Relaxed structures: AgNbO3/CaSnO3 on AgNbO3(001)

Each layer is strained to the substrate's lattice, and an alloy is one ordered cell. In a superlattice, the layers' middles were held while the interfaces relaxed.

Bulk CaSnO3, strained in its (001) plane, started from a⁻a⁻c⁺ tilts (CaSnO3), relaxed in r2SCAN:
{"group": "Pnma", "cell": {"a": 5.555, "b": 7.941, "c": 5.555}, "sites": [["Ca", "4c", 0.0485, 0.75, 0.4886], ["O", "4c", 0.0361, 0.25, 0.1015], ["O", "8d", 0.1998, 0.0538, 0.6982], ["Sn", "4a", 0, 0, 0]]}

Bulk CaSnO3, strained in its (001) plane, started from a⁻a⁻c⁻ tilts (CaSnO3), relaxed in r2SCAN:
{"group": "C2/c", "cell": {"a": 9.716, "b": 5.555, "c": 5.555, "beta": 124.32}, "sites": [["Ca", "4e", 0, 0.2547, 0.25], ["O", "4e", 0, 0.3326, 0.75], ["O", "8f", 0.21, 0.0559, 0.6544], ["Sn", "4c", 0.25, 0.25, 0]]}

A superlattice of the two layers (11 Ag, 13 Ca, 11 Nb, 72 O and 13 Sn atoms), relaxed in r2SCAN:
120
Lattice="5.555 0 0 0 5.555 0 0 0 47.4388" pbc="T T T"
Sn 2.775 2.779 0.003
Nb 5.524 5.552 0.035
O 3.882 1.025 0.207
O 4.516 3.847 0.208
O 0.35 0.083 1.956
Ag 5.521 2.639 1.967
O 2.407 2.879 1.999
Ag 2.794 5.424 1.975
O 3.972 1.198 3.696
O 4.388 3.974 3.709
Nb 2.748 2.614 3.914
Nb 0.039 5.395 3.954
O 1.174 1.596 4.188
O 1.613 4.388 4.18
Ag 2.806 0.009 5.919
O 3.084 2.733 5.9
Ag 5.515 2.773 5.917
O 5.239 5.509 5.901
O 1.193 1.581 7.648
O 1.585 4.359 7.648
Nb 0 0 7.866
Nb 2.777 2.777 7.866
O 3.97 1.196 8.083
O 4.362 3.974 8.083
O 0.306 0.053 9.832
Ag 5.553 2.732 9.832
O 2.471 2.831 9.832
Ag 2.779 5.509 9.832
O 3.97 1.196 11.581
O 4.362 3.974 11.581
Nb 0 0 11.799
Nb 2.777 2.777 11.799
O 1.193 1.581 12.016
O 1.585 4.359 12.016
Ag 2.776 0.046 13.765
O 3.084 2.724 13.765
Ag 0.002 2.823 13.765
O 5.249 5.502 13.765
O 1.173 1.598 15.484
O 1.612 4.379 15.514
Nb 2.75 2.618 15.725
Nb 0.026 5.398 15.734
O 3.967 1.194 15.954
O 4.37 3.968 15.968
O 0.321 0.098 17.695
Ag 0.023 2.689 17.687
O 2.435 2.807 17.698
Ag 2.768 5.489 17.667
O 4.415 3.93 19.336
O 3.906 1.115 19.466
Nb 5.522 0.141 19.673
Nb 2.828 2.947 19.651
O 1.228 1.526 19.974
O 1.662 4.404 19.955
O 3.202 2.694 21.553
O 5.104 5.4 21.568
Ca 2.746 0.318 21.653
Ag 0.032 2.938 21.691
O 1.182 1.636 23.18
O 1.796 4.54 23.275
Sn 2.795 2.81 23.617
Sn 0.047 5.533 23.609
O 3.926 1.138 23.94
O 4.441 3.941 24.105
O 0.57 0.214 25.601
Ca 5.503 2.512 25.603
O 2.227 2.971 25.6
Ca 2.859 5.31 25.554
O 3.893 1.121 27.136
O 4.471 3.885 27.172
Sn 0.008 0.004 27.584
Sn 2.787 2.784 27.585
O 1.114 1.668 28.015
O 1.681 4.445 28.017
Ca 2.715 0.271 29.57
O 3.346 2.576 29.573
Ca 0.068 3.05 29.563
O 4.994 5.361 29.571
O 1.101 1.668 31.13
O 1.677 4.445 31.13
Sn 0 0 31.557
Sn 2.777 2.777 31.557
O 3.878 1.11 31.984
O 4.454 3.887 31.984
O 0.564 0.2 33.542
Ca 5.492 2.508 33.542
O 2.214 2.978 33.542
Ca 2.841 5.285 33.542
O 3.878 1.11 35.101
O 4.454 3.887 35.101
Sn 0 0 35.528
Sn 2.777 2.777 35.528
O 1.101 1.668 35.954
O 1.677 4.445 35.954
Ca 2.714 0.27 37.513
O 3.341 2.577 37.513
Ca 0.063 3.047 37.513
O 4.991 5.355 37.513
O 1.099 1.668 39.074
O 1.676 4.446 39.075
Sn 5.553 0 39.498
Sn 2.776 2.777 39.498
O 3.878 1.112 39.932
O 4.45 3.89 39.934
O 0.56 0.198 41.485
Ca 5.486 2.507 41.491
O 2.211 2.975 41.485
Ca 2.839 5.283 41.486
O 3.87 1.098 43.058
O 4.451 3.879 43.066
Sn 2.764 2.768 43.469
Sn 0.001 5.549 43.468
O 1.086 1.668 43.895
O 1.675 4.444 43.898
Ca 2.724 0.24 45.479
O 3.306 2.585 45.451
Ca 0.045 3.028 45.479
O 5.049 5.391 45.478
O 1.147 1.525 47.007
O 1.564 4.363 46.994
